Relaxed structures from a DFT study of gaseous AlCl(OSiMe3); name: chloro(trimethylsiloxo)aluminium

They can include metastable forms and fragments. An ion may have rearranged or come apart. Learned potentials proposed many of the starting structures.

The neutral form of AlCl(OSiMe3) (1 Al, 3 C, 1 Cl, 9 H, 1 O and 1 Si atoms, doublet), relaxed in ωB97X-D3(BJ):
16
pbc="F F F"
Al -1.991 -1.942 1.46
Cl -2.851 -0.436 2.673
C 1.345 -0.816 -1.388
Si 0.099 -0.197 -0.147
C -1.066 1.03 -0.935
C 0.956 0.582 1.318
O -0.784 -1.494 0.385
H 0.844 -1.297 -2.243
H 2.02 -1.557 -0.931
H 1.96 0.012 -1.775
H -0.522 1.914 -1.306
H -1.6 0.58 -1.787
H -1.816 1.378 -0.206
H 1.55 1.458 1.011
H 1.637 -0.133 1.807
H 0.219 0.919 2.065

The cation of AlCl(OSiMe3) (1 Al, 3 C, 1 Cl, 9 H, 1 O and 1 Si atoms, charge +1, singlet), relaxed in ωB97X-D3(BJ):
16
pbc="F F F"
Al 1.17 1.404 -1.291
Cl 1.665 2.724 -2.741
C -0.736 0.692 -1.17
Si 0.373 -0.205 0.408
C 0.338 -2.001 0.048
C -0.429 0.387 1.945
O 1.787 0.552 0.026
H -1.187 1.704 -1.134
H -0.746 0.338 -2.22
H -1.523 0.07 -0.706
H 0.685 -2.233 -0.97
H -0.668 -2.426 0.191
H 1.018 -2.508 0.754
H 0.19 0.07 2.801
H -1.43 -0.051 2.077
H -0.509 1.484 1.982

The anion of AlCl(OSiMe3) (1 Al, 3 C, 1 Cl, 9 H, 1 O and 1 Si atoms, charge -1, singlet), relaxed in ωB97X-D3(BJ):
16
pbc="F F F"
Al -2.052 -2.146 1.465
Cl -2.609 -0.079 2.4
C 1.33 -0.773 -1.372
Si 0.04 -0.269 -0.09
C -1.092 0.995 -0.897
C 0.95 0.564 1.328
O -0.763 -1.587 0.391
H 0.846 -1.248 -2.241
H 2.038 -1.501 -0.942
H 1.906 0.097 -1.731
H -0.528 1.876 -1.249
H -1.614 0.552 -1.762
H -1.852 1.326 -0.172
H 1.521 1.443 0.981
H 1.653 -0.14 1.803
H 0.225 0.889 2.09

The neutral form of Al(OSiMe3) (1 Al, 3 C, 9 H, 1 O and 1 Si atoms, singlet), relaxed in ωB97X-D3(BJ):
15
pbc="F F F"
Al -2.866 -1.976 -0.746
C 0.104 -0.149 1.799
Si -0.183 -0.126 -0.047
C -0.489 1.623 -0.627
C 1.293 -0.848 -0.935
O -1.508 -1.039 -0.39
H 0.273 -1.176 2.159
H 0.987 0.454 2.069
H -0.764 0.262 2.338
H -1.366 2.058 -0.122
H 0.379 2.268 -0.415
H -0.674 1.652 -1.713
H 1.133 -0.854 -2.025
H 1.478 -1.885 -0.614
H 2.204 -0.262 -0.73

The cation of Al(OSiMe3) (1 Al, 3 C, 9 H, 1 O and 1 Si atoms, charge +1, doublet), relaxed in ωB97X-D3(BJ):
15
pbc="F F F"
Al -2.789 -1.912 -0.708
C 0.092 -0.16 1.812
Si -0.098 -0.067 -0.027
C -0.503 1.633 -0.638
C 1.291 -0.87 -0.95
O -1.491 -1.021 -0.388
H 0.251 -1.195 2.154
H 0.968 0.429 2.126
H -0.786 0.252 2.334
H -1.383 2.051 -0.125
H 0.345 2.31 -0.443
H -0.69 1.643 -1.723
H 1.112 -0.871 -2.037
H 1.455 -1.907 -0.619
H 2.227 -0.315 -0.771
